Relaxed structures: P63/mmc Sm(0001) on P63/mmc Ru(0001)

4 cells of Sm(0001) on 7 of Ru(0001), with [2-1-10] along [5-4-10]; the film is strained by −1.7% and −1.7% in the plane and +1.1% along its normal. The learned potential PET-MAD placed the film on the substrate, for up to three pairs of terminations. DFT then relaxed up to 6 Å on each side of the interface, with the rest of the substrate held and the rest of the film rigid, and the same atoms of each slab alone.

The interface (Ru42Sm16), relaxed in r2SCAN+rVV10:
58
Lattice="-1.3496 7.0126 0 -5.3983 -4.6751 0 0 0 35.84" pbc="T T F"
Ru -5.397 -3.118 7.093
Ru -4.048 -0.78 7.093
Ru -1.349 -0.78 7.093
Ru -5.397 1.557 7.093
Ru -2.698 1.557 7.093
Ru -4.048 3.895 7.093
Ru -1.349 3.895 7.093
Ru -5.398 -1.558 9.145
Ru -2.699 -1.558 9.145
Ru -4.049 0.779 9.145
Ru -1.349 0.78 9.145
Ru -5.398 3.117 9.145
Ru -2.699 3.117 9.145
Ru -1.349 5.455 9.145
Ru -5.399 -3.118 11.296
Ru -4.049 -0.78 11.296
Ru -1.35 -0.78 11.296
Ru -5.399 1.557 11.296
Ru -2.7 1.557 11.296
Ru -4.049 3.895 11.296
Ru -1.35 3.895 11.296
Ru -5.402 -1.558 13.444
Ru -2.696 -1.564 13.443
Ru -4.054 0.791 13.449
Ru -1.361 0.775 13.444
Ru -1.352 5.464 13.443
Ru -5.392 3.112 13.451
Ru -2.712 3.109 13.452
Ru -5.41 -3.139 15.52
Ru -4.028 -0.775 15.522
Ru -1.37 3.913 15.519
Ru -1.353 -0.779 15.558
Ru -5.404 1.566 15.577
Ru -2.708 1.553 15.577
Ru -4.045 3.895 15.576
Ru -5.401 -1.558 17.507
Ru -2.735 -1.509 17.678
Ru -4.108 0.75 17.669
Ru -1.296 0.786 17.676
Ru -2.647 3.086 17.668
Ru -5.404 3.179 17.668
Ru -1.379 5.403 17.675
Sm -5.412 -1.566 20.121
Sm -2.706 0.789 20.127
Sm -6.063 1.93 20.127
Sm -3.408 4.264 20.125
Sm -3.382 -1.186 23.134
Sm -0.682 1.161 23.137
Sm -1.349 4.661 23.135
Sm -4.054 2.322 23.16
Sm -5.4 -1.576 26.059
Sm -2.701 0.762 26.059
Sm -6.074 1.931 26.059
Sm -3.375 4.268 26.059
Sm -4.056 -3.147 28.874
Sm -1.357 -0.809 28.874
Sm -4.731 0.36 28.874
Sm -2.032 2.697 28.874

The strained slab of P63/mmc Sm(0001) alone (Sm16), relaxed in r2SCAN+rVV10:
16
Lattice="-1.3496 7.0126 0 -5.3983 -4.6751 0 0 0 21.6" pbc="T T F"
Sm -5.407 -1.594 6.449
Sm -2.708 0.743 6.449
Sm -6.082 1.912 6.449
Sm -3.383 4.249 6.449
Sm -3.38 -1.199 9.263
Sm -0.681 1.139 9.263
Sm -4.055 2.308 9.263
Sm -1.356 4.645 9.263
Sm -5.398 -1.577 12.259
Sm -2.699 0.761 12.259
Sm -6.073 1.929 12.259
Sm -3.374 4.267 12.259
Sm -4.055 -3.148 15.074
Sm -1.356 -0.81 15.074
Sm -4.73 0.358 15.074
Sm -2.03 2.696 15.074
